Relaxed point defects in Y4PoTe5 (Fdd2)

Each is one defect in a periodic cell, named by the atoms that it adds and removes. Nearby atoms may have rearranged, and its site needn't be the most stable one. Unless it was free, the lattice is the bulk crystal's, which may come from another functional.

One Te vacancy (Po6Te29Y24, charge +2), relaxed in r2SCAN+rVV10:
59
Lattice="0 -12.3813 0 0 -6.1907 13.0134 -13.02 -6.1907 0" pbc="T T T"
Te -2.168 -9.285 0.012
Te -6.383 -3.104 0.031
Te -2.182 -3.07 0.026
Po -6.505 -9.207 0.125
Y -8.64 -15.482 2.143
Te -8.658 -12.402 2.14
Te -8.574 -6.189 2.07
Y -12.995 -15.452 2.159
Y -4.256 -15.146 2.175
Te -4.336 -12.207 2.158
Y -12.991 -9.328 2.17
Te -0.064 -6.201 2.195
Po -13.007 -18.58 2.315
Te -10.814 -15.478 4.32
Y -10.811 -12.398 4.303
Y -6.508 -12.319 4.32
Te -10.842 -9.314 4.35
Te -6.534 -9.252 4.307
Te -2.162 -9.237 4.329
Te -2.177 -3.219 4.333
Po -6.402 -15.533 4.39
Y -6.8 -6.25 4.494
Y -1.936 -6.237 4.592
Te -4.417 -6.204 6.371
Y -13.009 -21.621 6.519
Te -13.018 -18.594 6.491
Y -12.98 -15.563 6.493
Te -8.652 -12.409 6.469
Te -4.331 -12.368 6.462
Y -8.701 -9.332 6.548
Y -4.35 -9.287 6.502
Te -8.765 -18.601 6.598
Po -12.857 -12.406 6.755
Te -6.506 -15.499 8.641
Y -6.494 -12.438 8.595
Te -2.155 -9.306 8.645
Te -10.864 -21.657 8.7
Y -6.469 -18.553 8.691
Te -10.864 -15.53 8.678
Te -2.164 -15.463 8.664
Y -2.176 -12.384 8.669
Y -10.929 -18.596 8.772
Po -6.501 -9.306 8.809
Te -8.8 -12.41 10.686
Te -8.657 -18.581 10.842
Te -4.325 -18.549 10.832
Y -8.696 -15.508 10.817
Y -4.34 -15.466 10.83
Y -0.01 -15.506 10.85
Te -4.361 -12.381 10.843
Y -0.027 -9.261 10.833
Te -0.012 -6.194 10.817
Po -0.075 -12.381 11.033
Y -6.691 -12.321 12.711
Te -10.838 -21.703 13.002
Y -6.517 -18.558 12.973
Y -2.133 -18.531 12.994
Te -10.866 -15.471 12.998
Y -10.894 -12.397 13.007

One Po vacancy (Po5Te30Y24, charge +2), relaxed in r2SCAN+rVV10:
59
Lattice="0 -12.3813 0 0 -6.1907 13.0134 -13.02 -6.1907 0" pbc="T T T"
Te -2.17 -9.394 0.038
Te -10.852 -9.176 0.039
Te -10.934 -15.558 0.088
Po -6.51 -9.282 0.123
Te -2.092 -3.009 0.091
Te -4.326 -12.382 2.131
Te -8.698 -6.18 2.132
Y -8.664 -15.477 2.187
Y -4.359 -15.468 2.19
Te -8.694 -12.4 2.181
Y -12.96 -9.479 2.209
Y -0.063 -9.079 2.207
Te -4.328 -6.161 2.182
Te -0.003 -6.185 2.167
Te -10.91 -15.496 4.306
Y -6.49 -12.339 4.317
Te -10.853 -9.296 4.333
Te -6.511 -9.284 4.33
Te -2.168 -9.265 4.333
Y -6.535 -6.229 4.316
Te -2.112 -3.068 4.309
Y -10.817 -12.399 4.417
Y -2.206 -6.162 4.419
Po -6.513 -15.475 4.485
Te -8.743 -18.592 6.445
Te -4.282 -12.353 6.445
Te 0.001 -12.376 6.448
Y -0.001 -15.438 6.523
Te -8.649 -12.37 6.514
Y -8.669 -9.286 6.526
Y -4.354 -9.278 6.525
Y -0.001 -9.314 6.523
Te -4.379 -6.195 6.511
Po 0 -6.185 6.678
Y -6.604 -18.535 8.594
Te -6.512 -15.473 8.64
Y -6.42 -12.412 8.592
Te -10.862 -21.648 8.695
Y -10.884 -18.569 8.665
Te -10.856 -15.484 8.688
Te -2.167 -15.461 8.685
Y -2.14 -12.377 8.663
Te -2.162 -9.298 8.695
Po -6.512 -9.283 8.816
Te -4.443 -18.552 10.743
Te -8.58 -12.391 10.742
Te -8.71 -18.562 10.835
Y -13.015 -15.454 10.843
Y -8.656 -15.504 10.827
Y -0.009 -15.495 10.84
Y -4.365 -15.443 10.825
Te -4.315 -12.386 10.834
Po -0.003 -12.379 11.001
Te -0.001 -6.187 10.967
Y -2.426 -18.593 12.802
Y -10.597 -12.355 12.801
Y -6.584 -18.601 13.003
Y -6.439 -12.345 13.005
Te -6.51 -9.281 12.998

One Y vacancy (Po6Te30Y23, charge -3), relaxed in r2SCAN+rVV10:
59
Lattice="0 -12.3813 0 0 -6.1907 13.0134 -13.02 -6.1907 0" pbc="T T T"
Y -2.172 -12.382 0.005
Po -6.513 -9.267 0.123
Y -8.608 -15.512 2.11
Y -4.411 -3.153 2.1
Y -13.019 -15.447 2.16
Te -13.008 -12.374 2.167
Te -8.685 -12.398 2.19
Te -4.321 -12.417 2.185
Y -13.008 -9.303 2.158
Te -4.328 -6.164 2.164
Te -8.728 -6.129 2.231
Po -13.001 -18.566 2.265
Y -6.52 -6.218 4.203
Te -10.862 -15.441 4.324
Y -6.499 -12.356 4.32
Te -10.86 -9.298 4.349
Te -6.508 -9.294 4.328
Te -2.159 -9.261 4.344
Y -2.227 -6.163 4.305
Te -2.154 -3.086 4.317
Y -10.839 -12.383 4.351
Po -6.505 -15.472 4.477
Te -8.655 -18.603 6.51
Y -12.999 -15.511 6.493
Y -0.03 -15.444 6.495
Te -8.653 -12.351 6.495
Te -4.37 -12.35 6.511
Te -0.007 -12.386 6.497
Y -8.664 -9.286 6.512
Y -4.352 -9.287 6.513
Te -4.377 -6.223 6.492
Po -0.004 -6.188 6.632
Te -6.503 -15.486 8.641
Te -10.864 -21.647 8.657
Y -10.839 -18.565 8.667
Y -6.498 -18.535 8.674
Te -10.863 -15.511 8.673
Te -2.154 -15.495 8.685
Y -2.229 -12.415 8.713
Te -2.154 -9.318 8.661
Y -6.523 -12.425 8.781
Po -6.51 -9.28 8.814
Y -13.006 -21.714 10.833
Te -8.677 -18.546 10.819
Te -4.32 -18.537 10.83
Y -13.018 -15.437 10.83
Te -8.74 -12.441 10.757
Te -4.344 -12.418 10.838
Y -8.616 -15.437 10.894
Y -4.402 -15.425 10.903
Te -13.006 -12.384 10.861
Po -13.005 -18.578 10.961
Te -10.861 -21.671 13.007
Te -6.514 -21.621 12.986
Y -6.504 -18.582 13.011
Te -10.865 -15.468 13.006
Te -2.142 -15.499 13.011
Y -10.702 -12.379 13.007
Te -2.147 -9.267 13.004

One Y vacancy (Po6Te30Y23, charge -2, atomic moments summing to 0.6 μB), relaxed in r2SCAN+rVV10:
59
Lattice="0 -12.3813 0 0 -6.1907 13.0134 -13.02 -6.1907 0" pbc="T T T"
Y -6.512 -12.398 0
Y -2.161 -12.38 0.006
Po -6.532 -9.248 0.113
Y -8.623 -15.476 2.129
Y -4.401 -3.159 2.117
Te -13.012 -12.378 2.159
Te -8.686 -12.373 2.192
Te -4.331 -12.422 2.173
Y -13.008 -9.311 2.153
Y -0.002 -9.252 2.158
Te -4.344 -6.172 2.158
Te -8.701 -6.119 2.195
Po -12.995 -18.569 2.291
Y -6.493 -6.214 4.239
Te -10.862 -15.442 4.326
Y -6.5 -12.352 4.329
Te -10.852 -9.295 4.34
Te -6.507 -9.29 4.327
Te -2.162 -9.267 4.339
Y -2.225 -6.17 4.301
Te -2.154 -3.088 4.314
Y -10.846 -12.382 4.351
Po -6.506 -15.469 4.485
Te -8.662 -18.596 6.495
Y -13.007 -15.511 6.492
Y -0.026 -15.444 6.491
Te -8.659 -12.356 6.51
Te -4.352 -12.354 6.495
Te -0.009 -12.386 6.5
Y -8.665 -9.285 6.512
Y -4.349 -9.287 6.512
Te -4.358 -6.219 6.507
Po -0.01 -6.187 6.631
Te -6.504 -15.489 8.634
Te -10.859 -21.653 8.66
Y -10.844 -18.567 8.668
Y -6.499 -18.539 8.666
Te -10.863 -15.507 8.672
Te -2.155 -15.488 8.68
Y -6.492 -12.428 8.747
Y -2.225 -12.407 8.714
Te -2.156 -9.31 8.665
Po -6.506 -9.283 8.815
Y -13.007 -21.709 10.833
Te -8.677 -18.577 10.816
Te -4.329 -18.526 10.841
Te -8.689 -12.464 10.815
Te -13.006 -12.383 10.843
Te -4.355 -12.403 10.846
Y -0.002 -9.252 10.832
Y -8.632 -15.481 10.871
Y -4.389 -15.416 10.881
Po -13.01 -18.576 10.97
Te -10.859 -21.672 13.007
Te -6.534 -21.628 13.002
Te -10.861 -15.469 13.004
Te -2.147 -15.499 13.007
Y -10.746 -12.381 13.006
Te -2.155 -9.264 13.006

One interstitial Te atom (Po6Te31Y24, charge -2), loosely relaxed in r2SCAN+rVV10:
61
Lattice="0 -12.3813 0 0 -6.1907 13.0134 -13.02 -6.1907 0" pbc="T T T"
Te -10.861 -15.601 0.032
Y -2.174 -12.38 0.005
Y -6.496 -6.273 0.045
Te -10.889 -9.318 0.069
Y -10.849 -6.248 0.068
Po -6.505 -9.411 0.159
Te -8.78 -12.898 1.806
Te -4.38 -12.438 2.127
Te -0.034 -6.142 2.148
Y -13.008 -15.41 2.207
Te -8.633 -6.361 2.208
Te -4.293 -6.189 2.183
Y -4.365 -3.129 2.202
Y -0.117 -3.095 2.23
Y -8.641 -15.731 2.251
Po -0.057 -12.345 2.32
Te -8.709 -10.08 3.259
Y -6.678 -12.136 4.135
Y -10.734 -12.125 4.179
Te -10.839 -15.325 4.341
Te -2.281 -15.526 4.405
Te -2.077 -9.268 4.426
Te -5.895 -9.129 4.414
Y -6.408 -6.175 4.409
Y -2.139 -6.202 4.399
Po -6.5 -15.425 4.495
Te -11.335 -8.912 4.554
Y -8.652 -9.27 6.176
Te -8.662 -18.576 6.478
Y -12.944 -15.504 6.537
Te -8.68 -12.369 6.496
Te -4.394 -12.34 6.524
Po -12.918 -12.386 6.604
Te -0.066 -12.362 6.567
Te -4.27 -6.145 6.625
Y -0.175 -15.513 6.676
Y -4.241 -9.269 6.749
Y -6.557 -12.4 8.65
Te -10.837 -9.286 8.64
Y -10.867 -18.617 8.664
Y -6.506 -18.552 8.652
Te -10.813 -15.527 8.724
Te -6.541 -15.483 8.713
Y -2.22 -12.381 8.703
Te -2.24 -15.456 8.797
Po -6.632 -9.283 8.764
Te -2.062 -9.297 8.775
Y -12.953 -21.739 10.845
Te -8.675 -18.604 10.806
Te -4.328 -18.573 10.821
Y -12.972 -15.479 10.9
Y -8.68 -15.531 10.916
Y -4.388 -15.489 10.908
Te -8.679 -12.456 10.902
Te -12.999 -12.422 10.859
Te -4.391 -12.423 10.858
Po 0 -12.419 10.987
Y -6.509 -18.791 12.942
Te -2.137 -15.504 13.011
Te -6.473 -9.455 12.995
Te -2.19 -9.257 13.009

One interstitial Po atom (Po7Te30Y24, charge -2), relaxed in r2SCAN+rVV10:
61
Lattice="0 -12.3813 0 0 -6.1907 13.0134 -13.02 -6.1907 0" pbc="T T T"
Te -10.856 -15.584 0.033
Y -2.174 -12.381 0.006
Te -2.143 -9.312 0.005
Y -6.498 -6.258 0.041
Te -2.188 -3.07 0.001
Te -10.881 -9.301 0.054
Y -10.852 -6.231 0.056
Po -6.51 -9.397 0.159
Te -8.785 -12.892 1.808
Te -4.383 -12.435 2.132
Y -13.006 -15.413 2.21
Te -8.641 -6.376 2.194
Te -4.293 -6.198 2.183
Te -0.021 -6.144 2.153
Y -4.362 -3.131 2.204
Y -0.099 -3.098 2.233
Y -8.629 -15.737 2.263
Po -0.053 -12.345 2.32
Po -8.732 -10.019 3.171
Y -6.67 -12.164 4.153
Y -10.754 -12.15 4.213
Te -10.837 -15.341 4.348
Te -2.275 -15.533 4.404
Te -2.086 -9.275 4.419
Te -5.899 -9.148 4.397
Y -6.417 -6.191 4.4
Y -2.14 -6.209 4.394
Po -6.489 -15.434 4.509
Te -11.331 -8.878 4.572
Y -8.654 -9.278 6.212
Te -8.663 -18.582 6.48
Y -12.954 -15.513 6.535
Te -8.686 -12.378 6.504
Te -4.386 -12.355 6.521
Po -12.935 -12.397 6.621
Te -0.065 -12.368 6.568
Te -4.274 -6.153 6.616
Y -0.171 -15.525 6.686
Y -4.249 -9.28 6.742
Y -6.549 -12.4 8.648
Y -10.869 -18.617 8.667
Y -6.502 -18.552 8.653
Te -10.814 -15.526 8.716
Te -6.535 -15.482 8.696
Y -2.214 -12.381 8.704
Te -10.83 -9.29 8.656
Te -2.243 -15.458 8.802
Po -6.623 -9.282 8.78
Te -2.074 -9.294 8.778
Te -8.675 -18.6 10.806
Te -4.319 -18.575 10.818
Y -12.956 -21.73 10.854
Y -12.975 -15.467 10.895
Y -8.673 -15.525 10.902
Y -4.39 -15.485 10.903
Te -13.007 -12.411 10.851
Te -8.678 -12.448 10.891
Te -4.387 -12.417 10.858
Po -13.019 -18.602 10.994
Y -6.506 -18.783 12.94
Te -6.467 -9.443 12.993

One interstitial Y atom (Po6Te30Y25, charge +3), loosely relaxed in r2SCAN+rVV10:
61
Lattice="0 -12.3813 0 0 -6.1907 13.0134 -13.02 -6.1907 0" pbc="T T T"
Te -10.845 -15.51 0.041
Te -6.559 -15.514 0.044
Y -2.164 -12.41 0.043
Te -10.858 -9.313 0.041
Te -2.17 -9.331 0.025
Te -2.196 -3.117 0.013
Po -6.428 -9.323 0.133
Y -8.726 -15.507 2.216
Te -13.003 -12.404 2.203
Te -8.681 -12.399 2.205
Te -4.371 -12.428 2.19
Y -8.727 -9.317 2.229
Y -0.032 -9.284 2.197
Te -8.674 -6.231 2.208
Te -4.365 -6.202 2.215
Y -0.117 -3.161 2.198
Y -4.354 -3.125 2.217
Po -13.008 -18.614 2.334
Te -10.851 -15.505 4.373
Y -10.908 -12.459 4.448
Y -6.449 -12.421 4.412
Te -10.867 -9.318 4.385
Te -6.512 -9.303 4.363
Te -2.176 -9.304 4.376
Y -6.467 -6.186 4.432
Y -2.164 -6.226 4.377
Te -2.192 -3.139 4.399
Po -6.564 -15.493 4.508
Te -13.013 -18.603 6.521
Te -8.674 -18.628 6.54
Y -13.018 -15.548 6.532
Te -8.66 -12.378 6.534
Te -4.328 -12.378 6.544
Y -0.054 -15.455 6.574
Y -4.286 -9.313 6.586
Te -4.327 -6.244 6.562
Y -8.662 -9.31 6.657
Po -0.013 -6.207 6.703
Te -10.878 -21.68 8.706
Y -10.857 -18.595 8.722
Y -6.506 -18.569 8.707
Te -10.868 -15.511 8.719
Te -6.476 -15.506 8.681
Te -2.16 -15.495 8.696
Y -6.508 -12.443 8.706
Y -2.147 -12.407 8.718
Te -2.163 -9.323 8.717
Po -6.475 -9.317 8.863
Y -8.658 -15.502 10.789
Y -4.266 -15.512 10.818
Y -0.055 -9.302 10.833
Te -0.007 -6.236 10.85
Y -13.012 -21.724 10.879
Te -8.671 -18.569 10.891
Te -4.317 -18.582 10.859
Te -8.665 -12.433 10.896
Te -4.327 -12.446 10.881
Po -13.014 -18.6 11.033
Y -6.467 -18.695 12.975
Y -10.904 -12.364 13.001
Y -6.452 -12.332 13

One interstitial Y atom (Po6Te30Y25, charge +2, atomic moments summing to 0.5 μB), loosely relaxed in r2SCAN+rVV10:
61
Lattice="0 -12.3813 0 0 -6.1907 13.0134 -13.02 -6.1907 0" pbc="T T T"
Te -10.847 -15.506 0.045
Y -2.17 -12.411 0.043
Te -10.864 -9.323 0.041
Te -2.162 -9.332 0.023
Y -10.878 -6.18 0.007
Y -6.487 -6.144 0.002
Te -6.537 -3.135 0.037
Te -2.191 -3.114 0.014
Po -6.406 -9.32 0.134
Y -8.7 -15.502 2.216
Y -4.362 -15.507 2.215
Te -13.007 -12.403 2.201
Te -8.692 -12.401 2.184
Te -4.377 -12.427 2.194
Y -8.708 -9.316 2.231
Y -0.018 -9.283 2.198
Te -8.684 -6.226 2.228
Te -4.374 -6.206 2.214
Y -0.106 -3.16 2.197
Po -13.015 -18.612 2.334
Te -10.854 -15.508 4.367
Y -10.879 -12.453 4.428
Y -6.484 -12.419 4.399
Te -10.874 -9.306 4.385
Te -6.491 -9.308 4.361
Te -2.17 -9.304 4.377
Y -6.491 -6.197 4.422
Y -2.17 -6.225 4.376
Te -2.187 -3.14 4.398
Po -6.535 -15.495 4.511
Te -13.015 -18.604 6.523
Te -8.68 -18.623 6.545
Y -13.005 -15.543 6.523
Te -8.669 -12.377 6.543
Te -4.341 -12.385 6.544
Y -0.048 -15.461 6.57
Y -8.659 -9.309 6.638
Y -4.292 -9.317 6.576
Te -4.337 -6.244 6.558
Po -0.005 -6.209 6.692
Te -10.872 -21.682 8.7
Y -10.858 -18.596 8.722
Y -6.506 -18.568 8.709
Te -10.865 -15.511 8.726
Te -6.478 -15.505 8.692
Te -2.15 -15.493 8.703
Y -6.513 -12.444 8.706
Y -2.16 -12.407 8.714
Te -2.157 -9.324 8.709
Po -6.475 -9.315 8.852
Y -8.654 -15.509 10.811
Y -4.269 -15.507 10.823
Y -0.051 -9.295 10.837
Y -12.999 -21.727 10.886
Te -8.675 -18.58 10.887
Te -4.33 -18.583 10.868
Te -13.017 -12.423 10.863
Te -8.675 -12.438 10.887
Te -4.344 -12.436 10.877
Po -0.001 -12.407 11.028
Y -6.493 -18.69 12.994

Te in place of one Y atom (Po6Te31Y23, charge -1), relaxed in r2SCAN+rVV10:
60
Lattice="0 -12.3813 0 0 -6.1907 13.0134 -13.02 -6.1907 0" pbc="T T T"
Te -10.724 -15.099 0.031
Te -2.227 -9.25 0.012
Te -6.471 -3.082 0.006
Te -2.131 -3.03 0.002
Po -6.512 -9.287 0.139
Te -4.331 -12.391 2.144
Y -12.92 -9.403 2.099
Y -0.011 -9.256 2.102
Y -8.582 -15.539 2.246
Te -8.65 -12.421 2.191
Te -8.649 -6.156 2.185
Te -4.314 -6.155 2.15
Te -0.002 -6.217 2.174
Y -4.295 -3.089 2.163
Po -0.124 -12.406 2.536
Te -10.877 -15.487 4.308
Y -10.818 -12.412 4.341
Y -6.469 -12.344 4.331
Te -6.503 -9.292 4.343
Te -2.159 -9.255 4.329
Y -6.514 -6.223 4.288
Y -2.183 -6.187 4.339
Te -2.094 -3.096 4.306
Te -10.834 -9.334 4.355
Po -6.421 -15.464 4.511
Te -13.011 -18.608 6.487
Te -8.667 -18.613 6.511
Y -13.007 -15.54 6.489
Te -8.653 -12.381 6.493
Te -4.34 -12.366 6.513
Y -13.009 -9.286 6.518
Y -8.666 -9.305 6.537
Y -4.338 -9.296 6.52
Te -4.335 -6.218 6.509
Po -13.005 -12.41 6.61
Te -10.861 -21.68 8.702
Y -10.832 -18.605 8.693
Y -6.5 -18.54 8.669
Te -10.853 -15.531 8.654
Te -6.527 -15.492 8.661
Te -2.14 -15.486 8.702
Y -6.537 -12.432 8.718
Y -2.184 -12.421 8.678
Te -2.148 -9.357 8.66
Po -6.493 -9.285 8.815
Te -0.285 -6.3 10.459
Te -8.662 -18.529 10.844
Y -4.374 -15.47 10.832
Te -8.663 -12.382 10.831
Y -13.006 -21.805 10.934
Te -4.356 -18.548 10.86
Y -12.984 -15.525 10.859
Y -8.717 -15.401 10.889
Te -4.336 -12.407 10.853
Po -0.017 -12.445 10.946
Te -11.805 -24.032 12.974
Y -6.514 -18.597 13.008
Y -2.111 -18.507 12.988
Te -10.876 -15.432 12.986
Y -6.583 -12.346 13.004

Te in place of one Y atom (Po6Te31Y23, charge -3), loosely relaxed in r2SCAN+rVV10:
60
Lattice="0 -12.3813 0 0 -6.1907 13.0134 -13.02 -6.1907 0" pbc="T T T"
Te -6.506 -15.443 0.019
Y -2.161 -12.396 0.048
Te -2.082 -9.318 0.011
Te -2.124 -3.091 0.01
Po -6.28 -9.363 0.31
Y -4.386 -3.163 2.123
Po -12.941 -18.578 2.239
Y -12.971 -15.462 2.169
Y -8.602 -15.506 2.172
Te -12.977 -12.383 2.183
Te -8.661 -12.394 2.205
Te -4.293 -12.444 2.205
Y -12.979 -9.309 2.17
Te -4.324 -6.17 2.179
Te -8.892 -6.089 2.49
Y -6.502 -6.204 4.234
Y -6.45 -12.348 4.321
Te -2.148 -9.273 4.34
Y -2.207 -6.172 4.31
Te -2.135 -3.092 4.316
Te -10.844 -15.421 4.36
Y -10.809 -12.376 4.38
Te -10.827 -9.299 4.356
Te -6.475 -9.284 4.354
Po -6.465 -15.463 4.509
Te -12.98 -18.573 6.462
Y -12.995 -15.506 6.494
Y -0.016 -15.439 6.475
Te -8.574 -12.339 6.459
Y -8.63 -9.279 6.519
Y -4.326 -9.296 6.54
Te -4.35 -6.224 6.517
Te -8.605 -18.589 6.557
Po -13.014 -12.373 6.643
Te -4.424 -12.35 6.615
Te -10.876 -21.589 8.613
Y -10.808 -18.548 8.668
Y -6.466 -18.514 8.714
Te -10.867 -15.534 8.654
Te -2.117 -15.505 8.686
Te -6.474 -15.448 8.686
Y -2.155 -12.419 8.659
Te -2.129 -9.319 8.669
Po -6.495 -9.261 8.848
Y -6.536 -12.403 9
Te -9.4 -12.252 10.102
Y -12.968 -21.726 10.844
Te -8.654 -18.503 10.845
Y -13.008 -15.451 10.842
Te -4.303 -18.537 10.86
Y -8.634 -15.373 10.875
Y -4.317 -15.426 10.904
Te -4.128 -12.421 10.861
Te -0.061 -6.208 10.894
Po -12.954 -18.589 10.953
Te -7.522 -12.952 12.09
Te -10.8 -21.687 13.007
Y -6.51 -18.619 13.011
Te -10.838 -15.478 13.004
Y -10.584 -12.404 12.963

Te in place of one Y atom (Po6Te31Y23, charge -2, atomic moments summing to 0.6 μB), loosely relaxed in r2SCAN+rVV10:
60
Lattice="0 -12.3813 0 0 -6.1907 13.0134 -13.02 -6.1907 0" pbc="T T T"
Te -10.808 -15.527 0.001
Te -6.511 -15.479 0.018
Y -2.155 -12.397 0.005
Te -10.873 -9.323 0.003
Po -6.288 -9.398 0.227
Y -4.376 -3.159 2.127
Y -12.991 -15.454 2.159
Y -8.61 -15.49 2.175
Te -12.996 -12.384 2.157
Te -8.672 -12.399 2.176
Te -4.308 -12.428 2.156
Y -13.011 -9.315 2.167
Te -4.335 -6.167 2.179
Po -13.007 -18.577 2.275
Te -8.933 -6.129 2.584
Te -10.845 -15.428 4.344
Y -10.831 -12.375 4.341
Y -6.46 -12.333 4.279
Te -10.833 -9.306 4.341
Te -6.476 -9.27 4.328
Te -2.121 -9.26 4.349
Y -6.45 -6.193 4.285
Y -2.197 -6.168 4.306
Te -2.142 -3.087 4.329
Po -6.468 -15.451 4.502
Te -8.598 -12.345 6.438
Y -13.015 -21.621 6.472
Te -12.983 -18.561 6.49
Te -8.615 -18.585 6.547
Y -12.97 -15.491 6.518
Te -4.295 -12.344 6.453
Y -8.633 -9.271 6.504
Y -4.31 -9.272 6.507
Te -4.325 -6.206 6.532
Po -12.998 -12.365 6.633
Te -10.843 -21.619 8.633
Y -10.81 -18.55 8.681
Y -6.471 -18.523 8.699
Te -10.83 -15.515 8.698
Te -6.501 -15.466 8.697
Te -2.103 -15.491 8.668
Y -6.406 -12.417 8.657
Y -2.163 -12.405 8.695
Te -2.131 -9.313 8.67
Po -6.476 -9.281 8.811
Te -9.049 -12.332 10.214
Y -12.96 -21.724 10.836
Te -4.309 -18.553 10.837
Te -8.656 -18.473 10.843
Y -13.009 -15.459 10.837
Y -4.299 -15.439 10.839
Te -4.315 -12.428 10.802
Te 0.001 -6.21 10.856
Po -12.979 -18.593 10.97
Y -8.589 -15.344 10.99
Te -7.759 -12.764 12.697
Y -6.51 -18.686 12.99
Te -2.1 -15.509 13
Y -10.732 -12.431 13.01
Te -2.143 -9.282 13.008

Po in place of one Y atom (Po7Te30Y23, charge -1), relaxed in r2SCAN+rVV10:
60
Lattice="0 -12.3813 0 0 -6.1907 13.0134 -13.02 -6.1907 0" pbc="T T T"
Te -10.815 -15.548 0.01
Te -10.886 -9.34 0.012
Po -7.577 -6.755 0.026
Y -10.786 -6.271 0.015
Te -6.55 -3.171 0.031
Po -6.237 -9.424 0.187
Y -13.014 -15.441 2.149
Te -4.369 -12.403 2.111
Y -4.375 -3.151 2.15
Y -8.645 -15.429 2.2
Te -13.002 -12.377 2.161
Te -8.678 -12.367 2.174
Te -4.337 -6.157 2.2
Y -0.015 -3.127 2.172
Po -0.023 -12.383 2.276
Te -8.971 -6.076 2.604
Te -2.153 -15.454 4.34
Te -10.863 -15.423 4.342
Y -6.475 -12.313 4.3
Te -10.83 -9.297 4.326
Te -2.136 -9.252 4.344
Te -6.482 -9.248 4.316
Y -6.42 -6.173 4.335
Y -2.186 -6.16 4.322
Y -10.842 -12.363 4.354
Po -6.482 -15.431 4.506
Y -12.996 -21.605 6.462
Te -8.632 -18.585 6.528
Te -12.994 -18.546 6.479
Y -12.992 -15.477 6.516
Te -8.62 -12.348 6.467
Te -4.303 -12.334 6.454
Y -8.635 -9.275 6.506
Y -4.317 -9.266 6.506
Po -13 -12.355 6.644
Te -4.313 -6.192 6.556
Te -10.834 -21.629 8.638
Te -2.089 -15.485 8.645
Y -10.839 -18.552 8.664
Y -6.489 -18.52 8.687
Te -10.838 -15.497 8.7
Te -6.532 -15.464 8.691
Y -6.426 -12.407 8.657
Y -2.172 -12.388 8.688
Te -2.144 -9.301 8.674
Po -6.478 -9.272 8.809
Te -8.938 -12.323 10.423
Y -12.952 -21.721 10.831
Te -8.683 -18.512 10.828
Y -4.261 -15.418 10.756
Te -4.331 -12.421 10.803
Y -0.012 -9.278 10.84
Te -4.349 -18.528 10.851
Y -8.654 -15.425 10.945
Te -13.004 -12.408 10.85
Po -12.991 -18.595 10.965
Y -6.561 -18.79 12.976
Y -2.164 -18.579 12.999
Te -2.109 -15.501 12.976
Te -2.165 -9.274 13.01

Po in place of one Y atom (Po7Te30Y23, charge -3), loosely relaxed in r2SCAN+rVV10:
60
Lattice="0 -12.3813 0 0 -6.1907 13.0134 -13.02 -6.1907 0" pbc="T T T"
Te -10.816 -15.505 0.002
Te -6.505 -15.437 0.043
Y -6.514 -12.432 0
Te -10.848 -9.288 0.003
Te -2.092 -9.321 0.013
Te -2.131 -3.094 0.02
Y -2.174 -12.4 0.052
Po -6.275 -9.392 0.328
Y -4.388 -3.157 2.14
Po -12.957 -18.576 2.247
Y -12.989 -15.459 2.177
Y -8.616 -15.502 2.183
Te -12.991 -12.381 2.187
Te -8.675 -12.395 2.201
Te -4.296 -12.447 2.213
Y -12.989 -9.309 2.18
Te -4.34 -6.164 2.191
Te -8.917 -6.084 2.513
Y -6.516 -6.199 4.247
Y -6.462 -12.341 4.312
Y -2.217 -6.169 4.321
Te -2.141 -3.09 4.33
Te -10.856 -15.418 4.363
Y -10.819 -12.375 4.379
Te -10.833 -9.3 4.362
Te -6.484 -9.28 4.364
Te -2.154 -9.269 4.355
Po -6.475 -15.46 4.516
Te -12.972 -18.574 6.465
Y -12.997 -15.506 6.506
Y -0.017 -15.441 6.485
Te -8.58 -12.338 6.455
Y -8.64 -9.277 6.526
Y -4.334 -9.291 6.548
Te -4.36 -6.22 6.527
Te -8.615 -18.59 6.568
Po -13.018 -12.373 6.649
Te -4.42 -12.349 6.595
Te -10.879 -21.589 8.626
Y -2.156 -12.426 8.65
Y -10.814 -18.549 8.683
Y -6.477 -18.521 8.725
Te -10.875 -15.539 8.668
Te -6.486 -15.456 8.697
Te -2.125 -15.511 8.686
Te -2.134 -9.325 8.673
Po -6.505 -9.27 8.857
Y -6.537 -12.413 8.956
Te -9.398 -12.286 10.111
Y -12.98 -21.729 10.846
Te -4.127 -12.419 10.845
Te -8.662 -18.501 10.858
Te -4.309 -18.538 10.86
Y -13.014 -15.46 10.852
Y -8.629 -15.366 10.902
Y -4.331 -15.423 10.909
Te -0.075 -6.214 10.9
Po -12.963 -18.594 10.96
Po -7.468 -12.878 12.156
Y -10.625 -12.407 12.971
